Relaxed structures: amorphous Ge29As24Se47

A learned potential made each cell by melting and quenching, and set its density. DFT then relaxed only the atoms.

A cell of the glass (As20Ge24Se39), relaxed in r2SCAN-D3:
83
Lattice="13.3742 0 0 0 13.3742 0 0 0 13.3742" pbc="T T T"
Se 4.855 4.286 0
Ge 13.247 12.531 0.024
Se 7.607 1.883 0.357
Ge 12.707 2.222 0.439
As 1.929 5.936 0.402
Se 9.378 10.413 0.488
Se 11.6 4.625 0.717
Ge 11.772 10.485 0.881
Se 8.373 6.105 1.105
Ge 2.237 12.408 1.174
Ge 13.056 6.407 1.392
Ge 4.214 2.41 1.5
Se 1.621 2.914 1.45
Se 4.069 10.864 1.519
Ge 6.171 5.429 1.637
As 6.671 0.139 1.687
Se 10.516 0.219 1.993
Se 5.001 7.475 2.003
Ge 8.662 12.099 2.026
Ge 9.456 4.081 2.136
As 2.999 6.323 2.658
As 1.806 8.451 3.101
Se 12.255 10.478 3.246
Se 2.302 13.049 3.471
Ge 1.376 1.829 3.577
Se 6.491 4.188 3.627
As 12.993 7.388 3.692
As 8.055 10.655 3.89
Ge 10.853 0.803 4.265
Se 12.538 2.462 4.271
Se 10.163 5.416 4.255
Ge 7.703 6.237 4.465
Se 2.992 3.189 4.682
Ge 10.35 10.524 4.735
Se 0.53 5.458 4.787
As 8.829 1.927 5.09
Se 2.549 8.752 5.331
Se 7.144 12.091 5.56
As 10.957 12.485 6.042
Ge 9.795 3.955 6.139
Se 10.105 8.557 6.054
Ge 1.852 6.677 6.387
As 3.277 12.87 6.439
Se 0.881 13.052 6.517
Ge 3.48 1.936 6.619
As 8.775 0.047 6.758
Se 7.726 5.082 6.897
Se 5.761 2.18 7.258
Se 3.528 5.598 7.426
Se 11.544 4.075 7.75
As 11.739 1.671 8.06
Ge 0.288 7.64 8.13
Se 6.576 8.618 8.139
Ge 11.342 8.63 8.082
As 2.016 2.973 8.344
As 0.625 0.834 8.637
Se 1.549 9.617 8.605
Ge 7.902 6.769 8.676
As 11.756 11.007 8.8
Se 3.794 12.573 8.779
Ge 4.977 1.213 9.268
Se 10.048 7.214 9.557
Se 9.69 11.542 9.884
Se 3.501 2.797 10.238
Se 0.158 6.325 10.181
Se 6.878 5.548 10.449
Ge 0.08 10.211 10.376
Se 6.664 13.371 10.431
Ge 11.289 1.76 10.453
As 6.76 9.345 10.464
Se 9.35 3.146 10.76
As 3.713 7.724 10.839
Se 4.505 10.012 10.91
Se 13.26 2.63 11.45
Se 1.225 11.936 11.453
Ge 8.399 1.154 11.615
As 10.445 13.069 11.594
Ge 0.335 8.159 11.674
As 6.032 7.343 11.768
As 2.418 8.203 12.958
Se 3.663 0.536 13.073
Se 11.88 8.068 13.341
As 5.399 12.198 13.366

A cell of the glass (As20Ge24Se39), relaxed in r2SCAN-D3:
83
Lattice="13.3742 0 0 0 13.3742 0 0 0 13.3742" pbc="T T T"
Se 9.165 10.274 0.046
Se 12.142 5.041 0.086
As 5.788 9.828 0.129
As 11.168 2.873 0.181
Se 2.384 6.19 0.165
Se 5.243 3.548 0.256
Se 12.705 8.67 0.533
Se 3.424 9.648 0.47
Ge 3.333 1.781 0.573
Se 13.109 1.526 0.848
Se 7.615 1.124 1.49
Ge 4.085 5.307 1.466
Ge 7.143 3.529 1.929
Se 9.599 6.943 1.936
Se 5.83 6.82 2.019
Ge 5.698 12.679 2.192
Se 1.369 12.106 2.277
As 12.047 10.016 2.421
Se 10.566 3.275 2.579
Ge 3.458 10.838 2.728
Se 3.992 0.966 2.934
Ge 11.947 1.361 2.877
Ge 9.611 9.203 2.992
Se 10.351 12.822 3.035
Se 3.339 4.411 3.519
Ge 5.239 2.929 3.605
Ge 8.571 1.141 3.778
As 2.42 8.958 4.074
As 13.273 8.944 4.258
Ge 0.93 12.584 4.538
Se 6.917 12.527 4.701
Se 5.846 8.863 4.826
As 13.309 1.418 4.895
As 7.456 5.224 4.972
As 9.755 4.452 5.358
Ge 10.472 12.052 5.442
As 9.814 8.582 5.451
Se 12.8 10.953 5.608
As 11.116 6.542 5.724
Ge 7.634 7.543 5.771
Se 2.794 12.406 5.969
Se 5.075 2.51 6.062
Se 11.549 0.729 6.321
As 2.579 9.986 6.324
Ge 6.378 0.544 6.53
Se 3.322 6.606 6.524
As 5.025 9.976 6.788
As 6.258 4.721 7.077
Se 0.649 4.303 7.248
Se 8.471 1.306 7.546
Ge 10.643 4.09 7.761
As 2.898 4.679 7.905
Ge 4.698 7.855 7.989
Se 10.587 6.531 8.062
Se 7.026 7.127 8.128
Ge 8.183 3.721 8.288
Ge 0.42 2.132 8.468
Se 5.524 12.973 8.574
Se 9.546 10.442 9.36
Ge 7.175 0.928 9.65
Se 2.58 2.077 9.816
Se 0.454 10.461 9.871
Ge 2.427 5.916 10.009
Ge 12.514 12.626 10.033
As 2.479 11.707 10.113
Se 3.827 7.854 10.192
Se 6.824 3.143 10.299
Se 0.186 6.649 10.325
As 11.002 8.769 10.33
Se 12.273 2.789 10.439
As 1.343 0.4 11.027
Se 6.063 10.214 11.086
Ge 8.263 11.077 11.244
Se 9.564 7.098 11.263
Se 8.36 0.084 11.482
Ge 0.001 4.572 11.497
As 2.447 4.29 11.897
Ge 11.512 10.035 12.4
Se 11.882 12.329 12.473
As 2.518 12.074 12.556
Se 4.586 13.3 12.75
As 6.213 7.436 13.112
Ge 8.664 7.831 13.354

A cell of the glass (As20Ge24Se39), relaxed in r2SCAN-D3:
83
Lattice="13.3742 0 0 0 13.3742 0 0 0 13.3742" pbc="T T T"
Se 3.627 1.597 0.2
As 7.859 10.513 0.519
Ge 7.643 0.946 0.735
Se 10.81 7.93 0.744
Ge 2.32 13.135 0.911
As 4.479 9.791 1.164
Se 5.918 4.147 1.346
Ge 0.143 2.652 1.524
As 0.883 9.146 1.512
Se 2.957 7.964 1.57
Ge 5.488 1.818 1.916
Se 0.328 0.356 2.142
Se 2.115 3.861 2.142
Se 9.274 0.459 2.418
Se 3.449 11.62 2.435
Se 7.281 7.411 2.54
Ge 8.844 11.525 2.556
Se 11.936 3.871 2.798
Ge 0.461 5.272 3.239
As 13.138 7.714 3.177
Ge 5.921 9.26 3.177
Se 10.766 10.541 3.506
Se 7.048 11.177 4.095
Ge 3.337 0.338 4.289
Se 4.262 5.116 4.269
Se 8.44 4.548 4.52
As 1.384 8.76 4.657
As 7.817 6.86 4.826
As 5.578 1.385 4.929
Se 4.848 8.668 5.265
Se 1.946 2.081 5.625
Ge 4.104 3.168 5.74
Se 0.541 5.14 5.652
As 5.562 6.457 5.786
Ge 9.841 10.179 5.762
Se 10.962 7.908 6.023
Se 3.508 11.963 6.145
As 2.093 6.853 6.166
Ge 12.988 8.998 6.333
Se 12.204 11.3 6.695
Ge 8.871 4.067 6.817
Se 10.979 2.963 6.883
Ge 1.69 0.035 7.212
Ge 5.174 0.088 7.264
As 7.31 2.352 7.601
As 8.872 12.584 7.838
Se 6.737 11.599 7.893
Se 3.827 3.977 7.984
Se 8.834 6.16 8.017
Se 0.83 7.871 8.101
Ge 12.288 6.028 8.188
Se 5.579 7.808 8.945
Ge 5.933 3.777 9.036
As 12.368 11.571 9.135
As 10.78 2.312 9.194
Se 3.172 13.328 9.208
Se 12.545 0.591 9.428
As 8.559 1.197 9.368
Ge 6.975 5.962 9.489
Se 0.438 4.524 9.553
As 9.967 11.366 9.772
Ge 11.265 7.513 10.089
Ge 3.584 6.986 10.442
As 9.233 9.091 10.504
As 2.002 0.936 11.043
Se 13.052 8.874 11.04
Se 3.122 9.314 10.979
Se 5.392 2.812 11.114
Ge 5.564 9.264 11.156
Se 10.61 5.565 11.48
Ge 12.777 4.631 11.651
As 9.941 12.97 11.745
As 7.503 6.237 11.898
Se 1.659 12.257 12.183
As 7.603 12.43 12.44
Se 5.31 7.047 12.479
Se 12.795 2.428 12.619
Ge 6.933 3.93 12.602
Ge 9.903 9.694 12.84
Se 8.895 2.649 12.93
Se 11.358 11.574 13.005
Se 0.719 5.866 13.172
Ge 13.015 7.951 13.168

A cell of the glass (As20Ge24Se39), relaxed in r2SCAN-D3:
83
Lattice="13.3742 0 0 0 13.3742 0 0 0 13.3742" pbc="T T T"
As 3.177 6.318 0.113
Se 6.889 5.203 0.295
Se 8.909 9.369 0.455
Se 5.462 9.846 0.753
As 0.892 5.704 0.89
Se 10.993 6.202 0.898
Ge 2.899 9.93 1.351
As 0.973 3.196 1.491
Ge 8.246 3.538 1.478
As 8.647 11.382 1.755
Ge 10.184 8.089 2.027
As 5.222 12.928 2.198
Se 2.965 12.122 2.395
Se 11.828 9.696 2.702
As 6.423 10.818 2.79
Ge 10.088 4.972 2.873
Ge 1.317 6.464 3.196
Se 6.783 2.989 3.348
Se 12.835 3.268 3.451
Se 3.267 5.171 3.647
Se 8.975 7.078 3.749
Se 9.668 0.482 3.819
Se 1.837 8.702 3.905
As 12.61 6.421 4.506
Se 5.484 7.754 4.623
As 12.91 8.927 4.717
As 13.086 12.569 4.784
Ge 8.299 2.099 4.902
Ge 13.265 1.673 5.222
As 6.578 12.478 5.513
Se 2.242 1.976 5.616
Ge 10.725 12.621 5.619
As 3.864 6.238 5.683
Se 9.806 10.392 5.721
Se 4.314 11.81 5.771
Se 9.645 3.698 6.037
Se 5.067 4.305 6.44
Se 6.876 1.165 6.606
As 0.35 5.813 6.626
Ge 6.497 8.527 6.608
Ge 2.802 0.019 6.825
Se 0.859 11.943 6.828
Ge 7.754 10.663 6.92
Ge 11.485 2.437 7.022
As 7.894 6.754 7.516
Se 1.228 7.859 7.585
Se 10.496 0.325 7.688
Se 11.645 6.06 7.921
Se 4.564 9.132 8.028
Ge 5.902 5.516 8.304
As 3.847 0.847 8.956
Se 11.562 9.912 9.051
Ge 11.898 3.791 9.226
Ge 12.787 7.881 9.166
Se 5.752 12.85 9.223
Se 0.962 3.363 9.438
As 4.174 7.07 9.364
Se 8.015 10.271 9.396
As 0.005 1.177 9.64
Ge 7.918 7.732 9.736
Se 6.559 3.748 9.826
Ge 9.152 4.255 9.99
Ge 5.514 10.525 10.11
As 1.584 10.867 10.054
Ge 2.042 13.287 10.309
Se 5.87 7.462 11.041
Ge 12.699 10.702 11.046
Se 9.523 6.716 11.06
As 13.296 7.069 11.411
Se 9.548 2.289 11.46
Ge 2.415 7.65 11.462
Se 3.263 4.51 11.873
Se 2.709 10.088 12.022
Ge 13.207 0.955 12.093
Ge 5.587 4.036 12.114
Se 11.689 12.442 12.332
Se 5.637 1.707 12.456
Se 2.105 0.411 12.638
Se 12.55 8.958 12.635
As 7.934 12.45 13.001
Ge 7.954 1.629 13.166
As 5.46 12.172 13.213
Se 12.466 2.819 13.37

A cell of the glass (As20Ge24Se39), relaxed in r2SCAN-D3:
83
Lattice="13.3742 0 0 0 13.3742 0 0 0 13.3742" pbc="T T T"
Ge 5.373 6.039 0.271
As 12.846 2.263 0.559
As 0.787 5.254 0.591
Ge 2.902 8.413 0.634
As 6.659 3.919 0.823
Ge 1.957 2.987 1.1
As 10.324 5.237 1.224
Ge 11.559 7.323 1.437
Se 0.997 9.432 1.573
Se 5.964 12.854 1.761
Ge 9.237 0.223 1.894
Se 4.124 6.951 2.105
Se 11.464 12.759 2.109
Se 9.152 2.487 2.583
As 0.091 6.365 2.65
As 1.9 13.215 2.562
Ge 12.676 2.724 2.956
Se 11.087 8.939 3.165
As 11.564 4.895 3.324
Ge 1.752 10.909 3.273
As 7.658 12.192 3.278
Ge 4.178 12.779 3.358
Se 1.588 3.229 3.566
Se 7.148 8.614 3.569
Se 5.157 2.832 3.675
Se 4.011 10.388 3.835
As 11.828 0.685 4.136
As 6.824 6.266 4.099
Ge 7.611 3.016 4.464
Ge 9.275 8.367 4.593
Ge 0.829 0.127 4.922
As 7.211 0.539 5.039
Se 0.277 10.947 5.1
As 4.811 0.993 5.168
Se 2.942 6.142 5.416
Se 8.893 6.107 5.362
As 1.713 8.294 5.856
Ge 5.309 6.461 6.105
Se 9.906 9.661 6.468
Se 12.548 5.482 6.609
Se 1.959 2.552 6.828
Se 11.112 1.97 6.941
Se 3.776 11.778 6.874
Se 7.818 12.571 6.91
Se 5.554 8.466 7.326
Ge 3.39 9.465 7.329
Ge 3.033 4.639 7.432
Ge 8.73 2.626 7.54
Se 5.428 4.526 7.524
Ge 0.519 7.073 7.747
Ge 10.269 7.587 7.73
Ge 11.639 3.835 8.215
As 8.091 0.449 8.935
Se 0.618 12.99 8.875
Ge 1.294 1.881 9.038
Se 12.442 8.572 9.033
Ge 2.852 12.135 9.032
Se 9.577 4.427 9.146
Se 2.177 6.1 9.119
As 5.91 1.492 9.504
Se 10.547 11.351 9.49
Se 2.669 9.809 9.6
Se 13.068 3.299 10.024
Se 6.581 10.549 10.221
Se 9.143 7.865 10.266
As 4.195 0.064 10.703
Ge 8.897 10.265 10.684
Se 2.807 2.015 10.864
As 11.426 7.192 10.887
As 5.388 8.683 11.379
Se 10.514 1.087 11.607
Ge 11.485 12.166 11.75
Ge 6.84 1.808 11.793
Se 3.792 5.656 11.893
Se 7.957 3.908 12.142
As 1.821 6.926 12.383
Se 12.045 8.602 12.706
Ge 8.674 0.25 12.791
Se 6.979 7.663 12.888
Se 9.242 11.131 12.894
As 12.054 4.408 13.008
Se 4.205 10.101 12.979
Se 5.095 2.3 13.337

A cell of the glass (As20Ge24Se39), relaxed in r2SCAN-D3:
83
Lattice="13.3742 0 0 0 13.3742 0 0 0 13.3742" pbc="T T T"
Se 8.806 11.719 0.043
Se 3.441 9.265 0.63
Se 10.239 1.651 0.716
Se 0.41 11.433 0.717
Ge 7.397 7.623 0.835
Ge 2.789 1.397 0.888
As 13.334 7.444 1.095
Ge 6.476 1.984 1.202
Se 4.218 3.264 1.287
Se 9.478 8.633 1.365
Se 10.74 5.33 1.708
Ge 9.166 13.083 1.923
Ge 12.301 0.721 2.175
As 12.935 4.446 2.351
Ge 2.594 10.936 2.36
Ge 9.933 3.256 2.462
Se 5.649 13.3 2.575
Ge 12.547 9.472 2.725
As 1.769 7.304 2.798
As 6.031 7.148 2.859
Se 1.889 0.817 3.037
Se 11.011 12.352 3.298
Se 7.758 2.962 3.449
Ge 9.208 8.532 3.695
Se 11.823 2.829 3.923
Ge 4.095 4.591 3.92
Ge 7.75 0.381 3.957
As 8.05 6.439 4.036
As 5.623 9.322 3.989
As 1.387 9.421 4
Ge 3.996 0.72 4.18
As 0.222 5.948 4.208
Se 7.758 10.379 4.329
Se 1.782 4.142 4.705
Se 11.305 8.581 4.702
Se 4.783 2.577 5.326
Se 3.756 12.124 5.536
As 4.075 6.627 6.204
As 5.625 8.522 6.322
As 7.68 7.039 6.367
As 11.219 13.305 6.725
Se 1.175 1.487 6.764
As 7.1 4.669 6.902
Se 1.95 7.142 7.1
Se 10.18 2.06 7.317
Ge 2.33 12.852 7.312
Ge 1.585 4.688 7.4
Se 9.505 11.752 7.385
Se 0.635 11.229 7.657
Se 12.048 5.24 7.805
Se 6.849 1.185 7.92
Ge 5.119 5.43 8.08
Ge 5.529 12.339 8.249
Se 11.848 8.74 8.444
Ge 11.817 3.039 8.734
Ge 12.65 12.938 8.71
Se 3.538 3.968 8.846
As 8.542 4.65 8.878
Ge 8.475 13.069 9.045
As 0.525 1.693 9.074
Se 3.498 13.068 9.35
Ge 7.647 2.642 9.808
As 10.304 7.433 9.836
Se 6.354 6.657 9.923
As 12.227 5.931 10.127
Se 6.941 11.623 10.262
Ge 12.449 9.763 10.499
Se 11.748 12.042 10.727
As 9.236 1.08 10.867
Se 11.285 3.801 10.938
Se 1.381 9.39 10.95
Se 5.792 2.857 11.355
As 4.724 8.093 11.419
Ge 6.055 5.148 11.844
Se 10.919 8.616 11.878
As 1.547 12.671 12.209
Ge 7.353 13.326 12.233
Se 6.673 9.07 12.493
Se 4.13 6.196 12.74
Se 0.921 1.588 12.817
Se 3.793 12.96 13.107
Se 7.955 5.458 13.238
Ge 1.213 9.158 13.313
